Relaxed structures: Fd-3m NdMg2(111) on P63/mmc K3Sb(0001)

1 cell of NdMg2(111) on 1 of K3Sb(0001), with [01-1] along [11-20]; the film is strained by −1.5% and −1.5% in the plane and +1.1% along its normal. The learned potential PET-MAD placed the film on the substrate, for up to three pairs of terminations. DFT then relaxed up to 6 Å on each side of the interface, with the rest of the substrate held and the rest of the film rigid, and the same atoms of each slab alone.

The interface (15 K, 12 Mg, 6 Nd and 5 Sb atoms), relaxed in r2SCAN+rVV10:
38
Lattice="6.0301 0 0 -3.015 5.2222 0 0 0 53.76" pbc="T T F"
K 0.003 3.482 6.896
Sb 3.023 1.746 8.629
K -3.011 5.22 8.682
K -0.009 3.477 10.465
K 3.015 1.741 12.239
K 0 0 14.025
Sb 0 3.482 14.025
K 3.015 1.741 15.81
K 0 3.482 17.586
K 0 0 19.371
Sb 3.015 1.741 19.371
K 0 3.482 21.157
K 3.015 1.741 22.932
K 0 0 24.718
Sb 0 3.482 24.718
K 3.015 1.741 26.503
K -0.001 3.484 28.199
Sb 3.016 1.756 30.104
K 0 0.017 30.427
K 0.003 3.498 31.51
Nd 3.016 1.758 33.428
Mg 0.011 0.013 34.165
Nd 0.037 3.481 35.172
Mg 1.539 0.874 36.772
Mg 4.543 0.879 36.789
Mg 3.046 3.484 36.772
Nd 0.013 3.495 38.743
Mg 3.035 1.752 39.308
Nd 0.021 0.013 39.913
Mg 3.04 0.013 41.835
Mg -1.488 2.623 41.832
Mg 1.528 2.624 41.838
Nd 0.017 0.009 43.808
Mg 0.023 3.487 44.357
Nd 3.036 1.739 44.997
Mg 0.022 1.749 46.866
Mg -1.477 4.344 46.86
Mg 1.52 4.344 46.863

The slab of P63/mmc K3Sb(0001) alone (15 K and 5 Sb atoms), relaxed in r2SCAN+rVV10:
20
Lattice="6.0301 0 0 -3.015 5.2222 0 0 0 38.4" pbc="T T F"
K 0.003 3.482 6.726
Sb 3.023 1.746 8.459
K -3.011 5.22 8.513
K -0.009 3.477 10.296
K 3.015 1.741 12.07
K 0 0 13.855
Sb 0 3.482 13.855
K 3.015 1.741 15.641
K 0 3.482 17.416
K 0 0 19.201
Sb 3.015 1.741 19.201
K 0 3.482 20.987
K 3.015 1.741 22.762
K 0 0 24.548
Sb 0 3.482 24.548
K 3.015 1.741 26.333
K 0 3.481 28.103
K 0 0 29.889
Sb 3.014 1.741 29.948
K 0 3.481 31.674

The strained slab of Fd-3m NdMg2(111) alone (12 Mg and 6 Nd atoms), relaxed in r2SCAN+rVV10:
18
Lattice="6.0301 0 0 -3.015 5.2222 0 0 0 26.88" pbc="T T F"
Nd 3.041 1.754 6.946
Mg 0.029 0.013 7.266
Nd 0.042 3.492 8.068
Mg 1.529 0.89 9.889
Mg 4.541 0.893 9.895
Mg 3.037 3.502 9.889
Nd -0.009 3.521 11.842
Mg 3.03 1.766 12.427
Nd 0.016 0.026 13.032
Mg 3.035 0.027 14.954
Mg -1.493 2.636 14.951
Mg 1.523 2.638 14.957
Nd 0.012 0.022 16.927
Mg 0.017 3.501 17.476
Nd 3.03 1.753 18.116
Mg 0.017 1.763 19.985
Mg -1.482 4.358 19.979
Mg 1.514 4.357 19.982

The interface (15 K, 12 Mg, 6 Nd and 5 Sb atoms), relaxed in r2SCAN+rVV10:
38
Lattice="6.0301 0 0 -3.015 5.2222 0 0 0 53.76" pbc="T T F"
K 0.003 3.482 7.21
Sb 3.023 1.746 8.943
K -3.011 5.22 8.996
K -0.009 3.477 10.779
K 3.015 1.741 12.553
K 0 0 14.339
Sb 0 3.482 14.339
K 3.015 1.741 16.124
K 0 3.482 17.9
K 0 0 19.685
Sb 3.015 1.741 19.685
K 0 3.482 21.471
K 3.015 1.741 23.246
K 0 0 25.032
Sb 0 3.482 25.032
K 3.015 1.741 26.817
K -0.007 3.483 28.416
K 6.004 0.02 30.212
Sb 2.987 1.763 30.8
K -0.029 3.506 31.683
Mg 1.494 0.896 33.565
Mg 4.489 0.899 33.573
Mg 2.994 3.495 33.566
Nd -0.031 3.509 35.546
Mg 2.995 1.763 36.019
Nd -0.003 0.015 36.414
Mg 3.004 0.022 38.528
Mg 1.492 2.632 38.53
Mg 4.506 2.631 38.525
Nd 6.015 0.021 40.449
Mg -0.016 3.501 41.053
Nd 3.001 1.761 41.658
Mg -0.01 1.76 43.603
Mg -1.518 4.37 43.607
Mg 1.494 4.371 43.6
Nd 3.002 1.762 45.508
Mg 6.018 0.012 46.245
Nd -0.008 3.49 46.58

The strained slab of Fd-3m NdMg2(111) alone (12 Mg and 6 Nd atoms), relaxed in r2SCAN+rVV10:
18
Lattice="6.0301 0 0 -3.015 5.2222 0 0 0 26.88" pbc="T T F"
Mg 1.498 0.901 6.905
Mg 4.484 0.904 6.903
Mg 2.993 3.491 6.905
Nd -0.004 3.498 8.863
Mg 2.991 1.769 9.41
Nd 5.988 0.042 9.886
Mg 2.994 0.035 11.931
Mg 1.482 2.645 11.934
Mg 4.496 2.644 11.928
Nd 6.005 0.034 13.853
Mg -0.025 3.514 14.456
Nd 2.991 1.775 15.062
Mg -0.019 1.773 17.007
Mg -1.528 4.384 17.01
Mg 1.484 4.384 17.003
Nd 2.992 1.775 18.912
Mg 6.008 0.025 19.648
Nd -0.018 3.503 19.983
